Relaxed surfaces of La2CuCoGe2N2 (P-4m2)

Miller indices refer to the conventional cell with roughly a = 3.9 Å, c = 8.5 Å. A slab's termination, or an adsorbate's site, needn't be the most stable one. Unless it was free, the lattice is the bulk crystal's, which may come from another functional.

A (111) slab with N added as an adsorbate (6 Co, 6 Cu, 12 Ge, 12 La and 13 N atoms, net moment 0.1 μB), relaxed in RPBE with the first 26 atoms held:
49
Lattice="5.5462 0 0 0 18.4605 0 0 0 22.7478" pbc="T T F"
Ge 4.268 6.04 6.438
Ge 1.495 15.271 6.438
La 1.42 7.565 7.23
La 4.193 16.795 7.23
Cu 2.795 4.36 7.414
N 4.155 7.786 7.372
Cu 0.023 13.591 7.414
N 1.382 17.016 7.372
Co 5.458 4.33 7.574
Co 2.685 13.561 7.574
N 4.231 0.544 7.985
La 1.346 0.8 7.998
N 1.458 9.774 7.985
La 4.12 10.03 7.998
Ge 4.091 2.479 8.27
Ge 1.319 11.709 8.27
Ge 1.389 5.038 9.203
Ge 4.162 14.268 9.203
La 4.16 6.63 9.685
N 1.401 6.934 9.736
La 1.387 15.861 9.685
N 4.174 16.165 9.736
Co 2.777 3.365 10.124
Cu 5.436 3.365 10.124
Co 0.004 12.596 10.124
Cu 2.663 12.596 10.124
N 4.1 9.062 10.418
N 1.397 18.251 10.521
La 4.161 0.093 10.564
La 1.388 9.318 10.583
Ge 1.389 1.69 11.046
Ge 4.178 10.929 11.002
Ge 4.07 4.254 11.975
Ge 1.378 13.484 11.962
La 4.142 15.144 12.249
La 1.293 5.931 12.272
N 4.217 6.169 12.256
N 1.492 15.398 12.281
Co 5.461 2.406 12.678
Cu 0.125 11.585 12.734
Co 2.716 11.568 12.731
Cu 2.805 2.348 12.833
N 1.315 8.155 12.836
N 4.233 17.396 12.871
La 1.412 17.617 13.018
La 4.115 8.48 13.052
Ge 4.282 0.678 13.815
Ge 1.216 9.787 14.023
N 3.007 10.419 14.03

A (111) slab with N added as an adsorbate (6 Co, 6 Cu, 12 Ge, 12 La and 13 N atoms, net moment 0.3 μB), relaxed in RPBE with the first 26 atoms held:
49
Lattice="5.5462 0 0 0 18.4605 0 0 0 22.7478" pbc="T T F"
Ge 4.268 6.04 6.438
Ge 1.495 15.271 6.438
La 1.42 7.565 7.23
La 4.193 16.795 7.23
Cu 2.795 4.36 7.414
N 4.155 7.786 7.372
Cu 0.023 13.591 7.414
N 1.382 17.016 7.372
Co 5.458 4.33 7.574
Co 2.685 13.561 7.574
N 4.231 0.544 7.985
La 1.346 0.8 7.998
N 1.458 9.774 7.985
La 4.12 10.03 7.998
Ge 4.091 2.479 8.27
Ge 1.319 11.709 8.27
Ge 1.389 5.038 9.203
Ge 4.162 14.268 9.203
La 4.16 6.63 9.685
N 1.401 6.934 9.736
La 1.387 15.861 9.685
N 4.174 16.165 9.736
Co 2.777 3.365 10.124
Cu 5.436 3.365 10.124
Co 0.004 12.596 10.124
Cu 2.663 12.596 10.124
N 4.183 9.005 10.533
La 4.15 0.142 10.574
La 1.386 9.264 10.575
N 1.365 18.295 10.551
Ge 1.41 1.736 11.1
Ge 4.162 10.906 11.053
Ge 4.041 4.223 11.93
Ge 1.321 13.502 11.979
La 4.12 15.206 12.243
N 4.19 6.123 12.286
N 1.501 15.442 12.263
La 1.324 5.742 12.459
Co 2.67 11.625 12.661
Cu 0.007 11.627 12.838
N 4.26 17.465 12.84
Co 0.021 2.622 12.862
N 1.278 8.182 12.936
La 4.208 8.338 13.029
La 1.362 17.655 13.026
Cu 2.662 2.541 13.089
N 1.16 3.662 13.647
Ge 4.221 0.776 13.786
Ge 1.482 9.924 13.78

A (111) slab (6 Co, 6 Cu, 12 Ge, 12 La and 12 N atoms), relaxed in RPBE with the first 26 atoms held:
48
Lattice="5.5462 0 0 0 18.4605 0 0 0 22.7478" pbc="T T F"
Ge 4.268 6.04 6.438
Ge 1.495 15.271 6.438
La 1.42 7.565 7.23
La 4.193 16.795 7.23
Cu 2.795 4.36 7.414
N 4.155 7.786 7.372
Cu 0.023 13.591 7.414
N 1.382 17.016 7.372
Co 5.458 4.33 7.574
Co 2.685 13.561 7.574
N 4.231 0.544 7.985
La 1.346 0.8 7.998
N 1.458 9.774 7.985
La 4.12 10.03 7.998
Ge 4.091 2.479 8.27
Ge 1.319 11.709 8.27
Ge 1.389 5.038 9.203
Ge 4.162 14.268 9.203
La 4.16 6.63 9.685
N 1.401 6.934 9.736
La 1.387 15.861 9.685
N 4.174 16.165 9.736
Co 2.777 3.365 10.124
Cu 5.436 3.365 10.124
Co 0.004 12.596 10.124
Cu 2.663 12.596 10.124
N 4.17 9.027 10.509
N 1.402 18.258 10.509
La 4.157 0.102 10.562
La 1.384 9.33 10.565
Ge 1.389 1.693 11.043
Ge 4.16 10.923 11.044
Ge 4.095 4.253 11.978
Ge 1.322 13.485 11.975
La 1.357 5.931 12.255
N 4.23 6.186 12.265
La 4.128 15.166 12.253
N 1.456 15.417 12.266
Co 5.463 2.403 12.676
Co 2.687 11.633 12.678
Cu 2.797 2.368 12.834
Cu 0.035 11.592 12.823
N 1.43 8.172 12.874
N 4.198 17.407 12.878
La 4.179 8.393 13.015
La 1.406 17.626 13.014
Ge 4.271 0.694 13.814
Ge 1.497 9.918 13.82
